Relaxed structures from a DFT study of BC adsorbed on Al/Ir-terminated IrAl(110)

They can include metastable forms and reference structures, such as a clean host or a free molecule. Learned potentials proposed many of the starting structures, and made any amorphous part.

A slab (Al32BCIr32), relaxed in rev-vdW-DF2 with the first 32 atoms held:
66
Lattice="10.4141 0 0 -3.4714 9.8185 0 0 0 20" pbc="T T F"
Ir 0.868 1.227 6
Al 3.471 1.227 6
Ir 6.075 1.227 6
Al 8.678 1.227 6
Al 0 3.682 6
Ir 2.603 3.682 6
Al 5.207 3.682 6
Ir 7.81 3.682 6
Ir -0.868 6.136 6
Al 1.736 6.136 6
Ir 4.339 6.136 6
Al 6.943 6.136 6
Al -1.736 8.591 6
Ir 0.868 8.591 6
Al 3.471 8.591 6
Ir 6.075 8.591 6
Al 0 0 8.126
Ir 2.603 0 8.126
Al 5.207 0 8.126
Ir 7.81 0 8.126
Ir -0.868 2.455 8.126
Al 1.736 2.455 8.126
Ir 4.339 2.455 8.126
Al 6.943 2.455 8.126
Al -1.736 4.909 8.126
Ir 0.868 4.909 8.126
Al 3.471 4.909 8.126
Ir 6.075 4.909 8.126
Ir -2.603 7.364 8.126
Al 0 7.364 8.126
Ir 2.603 7.364 8.126
Al 5.207 7.364 8.126
Ir 0.891 1.211 10.209
Ir 6.069 1.221 10.203
Ir 2.601 3.684 10.201
Ir 7.81 3.682 10.194
Ir -0.863 6.144 10.203
Ir 4.32 6.15 10.197
Ir 0.864 8.594 10.24
Ir 6.072 8.593 10.201
Al 3.466 1.235 10.288
Al 8.686 1.236 10.256
Al -0.005 3.672 10.257
Al 5.212 3.696 10.251
Al 1.74 6.135 10.298
Al 6.931 6.127 10.251
Al -1.745 8.593 10.288
Al 3.475 8.588 10.298
Ir 7.851 0.042 12.271
Ir 4.362 2.515 12.26
Ir 9.541 2.458 12.27
Ir 0.842 4.857 12.271
Ir 6.075 4.909 12.268
Ir 7.761 7.322 12.26
Ir 2.539 0.045 12.359
Ir 2.691 7.301 12.371
Al 10.406 0.012 12.501
Al 5.321 0.179 12.506
Al 1.721 2.458 12.501
Al 3.483 4.904 12.523
Al -0.131 7.197 12.506
Al 5.216 7.355 12.523
Al 6.972 2.501 12.562
Al 8.645 4.866 12.562
C 0.311 8.985 13.592
B 1.478 8.161 13.71

A slab (Al32BCIr32), relaxed in rev-vdW-DF2 with the first 32 atoms held:
66
Lattice="10.4141 0 0 -3.4714 9.8185 0 0 0 20" pbc="T T F"
Ir 0.868 1.227 6
Al 3.471 1.227 6
Ir 6.075 1.227 6
Al 8.678 1.227 6
Al 0 3.682 6
Ir 2.603 3.682 6
Al 5.207 3.682 6
Ir 7.81 3.682 6
Ir -0.868 6.136 6
Al 1.736 6.136 6
Ir 4.339 6.136 6
Al 6.943 6.136 6
Al -1.736 8.591 6
Ir 0.868 8.591 6
Al 3.471 8.591 6
Ir 6.075 8.591 6
Al 0 0 8.126
Ir 2.603 0 8.126
Al 5.207 0 8.126
Ir 7.81 0 8.126
Ir -0.868 2.455 8.126
Al 1.736 2.455 8.126
Ir 4.339 2.455 8.126
Al 6.943 2.455 8.126
Al -1.736 4.909 8.126
Ir 0.868 4.909 8.126
Al 3.471 4.909 8.126
Ir 6.075 4.909 8.126
Ir -2.603 7.364 8.126
Al 0 7.364 8.126
Ir 2.603 7.364 8.126
Al 5.207 7.364 8.126
Ir 0.871 1.222 10.197
Ir 6.084 1.229 10.196
Al 8.7 1.252 10.239
Ir 2.607 3.687 10.204
Al 5.199 3.67 10.235
Ir 7.83 3.677 10.187
Ir -0.854 6.13 10.204
Ir 4.326 6.152 10.224
Ir 0.879 8.56 10.227
Ir 6.05 8.609 10.247
Al 3.466 1.219 10.282
Al 0.016 3.683 10.269
Al 1.744 6.132 10.293
Al 6.954 6.124 10.263
Al -1.747 8.595 10.258
Al 3.452 8.592 10.27
Ir 6.087 4.804 12.245
Ir 7.733 0.093 12.273
Ir -0.828 2.437 12.264
Ir 4.334 2.475 12.273
Ir 0.887 4.905 12.29
Ir -2.488 7.311 12.267
Ir -0.94 9.792 12.287
Al 5.382 7.151 12.423
Ir 2.667 7.484 12.422
Al 5.106 0.052 12.491
Al 1.748 2.436 12.537
Al 6.94 2.455 12.505
Al 3.476 4.938 12.545
Al 8.693 4.862 12.522
Al 0.071 7.359 12.565
Al 6.923 9.79 12.82
B 4.046 8.296 13.719
C 5.421 8.82 13.738
